Relaxed structures: LaScO3/BaSnO3 on LaScO3(001)

Each layer is strained to the substrate's lattice, and an alloy is one ordered cell. In a superlattice, the layers' middles were held while the interfaces relaxed.

Bulk BaSnO3, strained in its (001) plane, started from a⁻a⁻c⁻ tilts (BaSnO3), relaxed in r2SCAN:
{"group": "I4/mcm", "cell": {"a": 5.733, "c": 8.367}, "sites": [["Ba", "4b", 0, 0.5, 0.25], ["O", "4a", 0, 0, 0.25], ["O", "8h", 0.2447, 0.2553, 0], ["Sn", "4c", 0, 0, 0]]}
